Relaxed crystal structures

SrCa2(PO4)2 (R-3m), relaxed in HSE06:
{"group": "R-3m", "cell": {"a": 5.302, "c": 19.039}, "sites": [["Sr", "3a", 0, 0, 0], ["Ca", "6c", 0, 0, 0.2055], ["P", "6c", 0, 0, 0.4077], ["O", "6c", 0, 0, 0.3272], ["O", "18h", 0.1579, 0.8421, 0.5648]]}

BaCa2(AsO4)2 (R-3), relaxed in HSE06:
{"group": "R-3", "cell": {"a": 5.547, "c": 19.951}, "sites": [["Ba", "3a", 0, 0, 0], ["Ca", "6c", 0, 0, 0.2013], ["As", "6c", 0, 0, 0.4108], ["O", "6c", 0, 0, 0.327], ["O", "18f", 0.0144, 0.4237, 0.2275]]}

BaCa2(AsO4)2 (R-3m), relaxed in HSE06:
{"group": "R-3m", "cell": {"a": 5.576, "c": 19.622}, "sites": [["Ba", "3a", 0, 0, 0], ["Ca", "6c", 0, 0, 0.2018], ["As", "6c", 0, 0, 0.4096], ["O", "6c", 0, 0, 0.3235], ["O", "18h", 0.1639, 0.8361, 0.5609]]}

Na2Ca3I8 (C2/m), relaxed in HSE06:
{"group": "C2/m", "cell": {"a": 15.447, "b": 9.103, "c": 7.954, "beta": 97.74}, "sites": [["Na", "4i", 0.2808, 0, 0.9248], ["Ca", "2a", 0, 0, 0], ["Ca", "4h", 0, 0.2529, 0.5], ["I", "4i", 0.1118, 0, 0.3582], ["I", "4i", 0.3837, 0, 0.6166], ["I", "8j", 0.1208, 0.2353, 0.8573]]}

Na2Ca3I8 (R-3m), relaxed in HSE06:
{"group": "R-3m", "cell": {"a": 9.04, "c": 23.448}, "sites": [["Na", "6c", 0, 0, 0.3358], ["Ca", "9d", 0.5, 0, 0.5], ["I", "6c", 0, 0, 0.0922], ["I", "18h", 0.161, 0.839, 0.2441]]}

SrCa2(PO4)2 (R-3), relaxed in HSE06:
{"group": "R-3", "cell": {"a": 5.306, "c": 19.127}, "sites": [["Sr", "3a", 0, 0, 0], ["Ca", "6c", 0, 0, 0.2056], ["P", "6c", 0, 0, 0.4079], ["O", "6c", 0, 0, 0.3281], ["O", "18f", 0.0218, 0.461, 0.2315]]}
